Relaxed structures: Fm-3m La(111) on Fm-3m AcH2(111)

4 cells of La(111) on 3 of AcH2(111), with [1-10] along [1-21]; the film is strained by −2.7% and −2.7% in the plane and +3.6% along its normal. The learned potential PET-MAD placed the film on the substrate, for up to three pairs of terminations. DFT then relaxed up to 6 Å on each side of the interface, with the rest of the substrate held and the rest of the film rigid, and the same atoms of each slab alone.

The interface (Ac12H24La16), relaxed in r2SCAN+rVV10:
52
Lattice="0 7.2276 0 -6.2592 -3.6138 0 0 0 38.4" pbc="T T F"
H -2.093 -1.198 7.634
H -4.179 2.416 7.634
H -0.007 2.416 7.634
Ac -4.18 0.003 8.389
Ac -0.007 0.003 8.389
Ac -2.094 3.617 8.389
H -4.188 -2.407 9.203
H -2.102 1.207 9.203
H -0.015 4.821 9.203
H -6.254 -3.609 10.874
H -4.168 0.005 10.874
H -2.082 3.619 10.874
Ac -4.171 -2.408 11.757
Ac -6.257 1.206 11.757
Ac -2.084 1.206 11.757
H -2.086 -1.205 12.556
H -4.173 2.409 12.556
H 0 2.409 12.556
H -4.173 -2.409 14.26
H -2.086 1.205 14.26
H 0 4.818 14.26
Ac -2.088 -1.203 15.125
Ac -4.175 2.409 15.127
Ac -0.002 2.411 15.11
H -4.182 -0.006 15.993
H -0.002 0.009 15.985
H -2.078 3.611 15.995
H -6.258 -1.196 17.645
H -2.091 -1.201 17.658
H -4.169 2.415 17.666
Ac -4.196 -0.003 18.547
Ac -0.006 0.031 18.536
Ac -2.059 3.608 18.546
H -2.142 1.17 19.345
H -6.254 1.285 19.34
H -4.121 4.778 19.355
La -2.633 0.777 21.775
La -6.241 1.865 21.774
La -3.511 4.398 21.768
La -6.208 -1.268 22.278
La -5.547 -3.024 25.045
La -2.254 -1.092 24.96
La -5.176 0.622 25.048
La -2.23 2.762 24.999
La -4.178 -1.144 28.044
La -1.049 0.663 28.044
La -4.178 2.47 28.044
La -1.049 4.277 28.044
La -3.147 0.662 31
La -0.018 2.469 31
La -3.147 4.275 31
La -0.018 6.082 31

The strained slab of Fm-3m La(111) alone (La16), relaxed in r2SCAN+rVV10:
16
Lattice="0 7.2276 0 -6.2592 -3.6138 0 0 0 22.4" pbc="T T F"
La -3.36 0.716 6.887
La -0.275 2.476 6.92
La -3.377 4.294 6.904
La -0.259 6.161 6.867
La -5.496 0.754 9.736
La -5.499 -2.845 9.81
La -2.371 -1.037 9.772
La -2.387 2.59 9.835
La -4.393 -1.066 12.829
La -1.264 0.741 12.829
La -4.393 2.548 12.829
La -1.264 4.355 12.829
La -3.362 0.739 15.785
La -0.233 2.546 15.785
La -3.362 4.353 15.785
La -0.233 6.16 15.785
